Relaxed point defects in CuNb4Se8 (P63/mmc)

Each is one defect in a periodic cell, named by the atoms that it adds and removes. Nearby atoms may have rearranged, and its site needn't be the most stable one. Unless it was free, the lattice is the bulk crystal's, which may come from another functional.

One Se vacancy (Cu6Nb24Se47), relaxed in r2SCAN+rVV10:
77
Lattice="-10.4398 -6.0274 0 10.4398 -6.0274 0 0 0 12.6361" pbc="T T T"
Cu -3.511 -6.001 0.024
Cu 3.511 -6.001 0.024
Cu 0 -0.086 0.036
Se 0 -8.058 1.405
Se -3.483 -2.019 1.417
Se 3.483 -2.019 1.417
Se -3.482 -8.081 1.537
Se 3.482 -8.081 1.537
Se -8.687 -5.015 1.519
Se -5.261 -5.012 1.541
Se -1.711 -5.023 1.536
Se 1.711 -5.023 1.536
Se 5.261 -5.012 1.541
Se 8.687 -5.015 1.519
Se 0 -2.083 1.538
Nb -1.638 -8.99 3.161
Nb 1.638 -8.99 3.161
Nb -6.972 -6.153 3.164
Nb 0 -6.174 3.161
Nb 6.972 -6.153 3.164
Nb -3.486 -6.04 3.165
Nb 3.486 -6.04 3.165
Nb -5.111 -2.96 3.167
Nb -1.855 -2.981 3.158
Nb 1.855 -2.981 3.158
Nb 5.111 -2.96 3.167
Nb 0 -0.029 3.159
Se -1.747 -11.042 4.803
Se 1.747 -11.042 4.803
Se -3.478 -8.082 4.793
Se 3.478 -8.082 4.793
Se -5.261 -5.014 4.791
Se -1.712 -5.027 4.79
Se 1.712 -5.027 4.79
Se 5.261 -5.014 4.791
Se 0 -2.095 4.771
Se 0 -8.06 4.914
Se -3.477 -2.019 4.91
Se 3.477 -2.019 4.91
Cu 0 -0.159 6.23
Cu -3.488 -6.025 6.325
Cu 3.488 -6.025 6.325
Se -3.465 -10.014 7.736
Se 3.465 -10.014 7.736
Se 0 -4.021 7.733
Se -1.691 -7.062 7.831
Se 1.691 -7.062 7.831
Se -8.691 -6.998 7.835
Se -5.278 -7.016 7.839
Se 5.278 -7.016 7.839
Se 8.691 -6.998 7.835
Se -3.469 -3.969 7.84
Se 3.469 -3.969 7.84
Nb -5.147 -9.052 9.468
Nb 5.147 -9.052 9.468
Nb -2.023 -8.968 9.532
Nb 2.023 -8.968 9.532
Nb -3.49 -6.023 9.464
Nb 3.49 -6.023 9.464
Nb -6.982 -5.893 9.485
Nb 0 -5.931 9.48
Nb 6.982 -5.893 9.485
Nb -1.628 -3.053 9.469
Nb 1.628 -3.053 9.469
Nb 0 -0.16 9.539
Se 0 -9.976 10.661
Se -5.27 -7.015 11.106
Se 5.27 -7.015 11.106
Se -3.472 -3.975 11.091
Se 3.472 -3.975 11.091
Se -8.65 -7.06 11.154
Se 8.65 -7.06 11.154
Se -1.727 -6.998 11.155
Se 1.727 -6.998 11.155
Se 0 -4.013 11.209
Se -3.535 -10.001 11.255
Se 3.535 -10.001 11.255
